Relaxed surfaces of InCuPdNi (Pmmm)

Miller indices refer to the conventional cell with roughly a = 3.8 Å, b = 4.0 Å, c = 3.8 Å. A slab's termination, or an adsorbate's site, needn't be the most stable one. Unless it was free, the lattice is the bulk crystal's, which may come from another functional.

A (111) slab (7 Cu, 7 In, 7 Ni and 7 Pd atoms), relaxed in r2SCAN:
28
Lattice="5.3175 0 0 -2.5313 4.7995 0 0 0 27.6126" pbc="T T F"
In 2.84 1.497 6.974
Pd 1.526 3.874 7.244
Ni 0.203 1.541 7.344
Cu -1.082 3.932 7.256
Ni 2.643 0.038 9.352
Cu 1.408 2.389 9.395
Pd 4.032 2.395 9.374
In 2.773 4.791 9.416
Pd 1.259 0.935 11.604
Cu 3.917 0.939 11.592
In -0.002 3.341 11.574
Ni 2.658 3.327 11.605
Ni -0.127 1.861 13.806
In 2.531 1.861 13.806
Cu -1.393 4.26 13.806
Pd 1.266 4.26 13.806
Ni 2.405 0.394 16.008
In 5.065 0.381 16.039
Cu 1.146 2.782 16.02
Pd 3.803 2.786 16.009
Pd 1.031 1.326 18.239
Cu 3.654 1.332 18.217
In -0.242 3.729 18.197
Ni 2.42 3.683 18.261
Ni -0.458 2.18 20.269
Cu -1.704 4.589 20.357
Pd 1.005 4.646 20.369
In 2.223 2.224 20.638

A (011) slab (12 Cu, 12 In, 12 Ni and 12 Pd atoms), relaxed in r2SCAN:
48
Lattice="5.4261 0 0 0 7.6982 0 0 0 30.5586" pbc="T T F"
Cu 3.977 1.925 7.501
Ni 1.316 1.925 7.631
In 2.545 4.048 8.389
In 2.545 7.499 8.389
Pd 5.245 3.861 8.574
Pd 5.245 7.686 8.574
Ni 3.635 1.925 9.896
Cu 1.021 5.774 9.906
Ni 3.745 5.774 9.931
Cu 1.029 1.925 9.966
In 4.962 0.031 11.232
In 4.962 3.818 11.232
Pd 2.254 3.857 11.212
Pd 2.254 7.69 11.212
Ni 0.792 1.925 12.599
Cu 3.473 1.925 12.574
Ni 0.765 5.774 12.554
Cu 3.504 5.774 12.575
Pd 4.731 0.006 13.933
Pd 4.731 3.843 13.933
In 2.018 3.873 13.923
In 2.018 7.675 13.923
Cu 0.556 1.925 15.278
Ni 3.243 1.925 15.257
Cu 0.53 5.774 15.281
Ni 3.269 5.774 15.301
In 4.494 0.024 16.635
In 4.494 3.826 16.635
Pd 1.782 3.855 16.626
Pd 1.782 7.692 16.626
Ni 0.321 1.925 18.005
Cu 3.008 1.925 17.984
Ni 0.294 5.774 17.96
Cu 3.039 5.774 17.984
Pd 4.259 0.008 19.346
Pd 4.259 3.841 19.346
In 1.551 3.88 19.326
In 1.551 7.667 19.326
Ni 2.767 1.925 20.627
Cu 0.057 5.774 20.593
Cu 0.066 1.925 20.653
Ni 2.877 5.774 20.663
Pd 1.267 0.012 21.985
Pd 1.267 3.837 21.985
In 3.967 0.199 22.17
In 3.967 3.65 22.17
Ni 5.196 5.774 22.927
Cu 2.536 5.774 23.057

A (100) slab (4 Cu, 4 In, 4 Ni and 4 Pd atoms), relaxed in r2SCAN with the first 8 atoms held:
16
Lattice="3.6688 0 0 0 3.9978 0 0 0 27.8119" pbc="T T F"
Ni 1.834 0 11.019
Cu 0 1.999 11.019
In 0 0 12.944
Pd 1.834 1.999 12.944
Ni 1.834 0 14.868
Cu 0 1.999 14.868
In 0 0 16.793
Pd 1.834 1.999 16.793
Cu 0 1.999 7.203
Ni 1.834 0 7.294
In 0 0 9.101
Pd 1.834 1.999 9.086
Ni 1.834 0 18.718
Cu 0 1.999 18.695
Pd 1.834 1.999 20.512
In 0 0 20.681
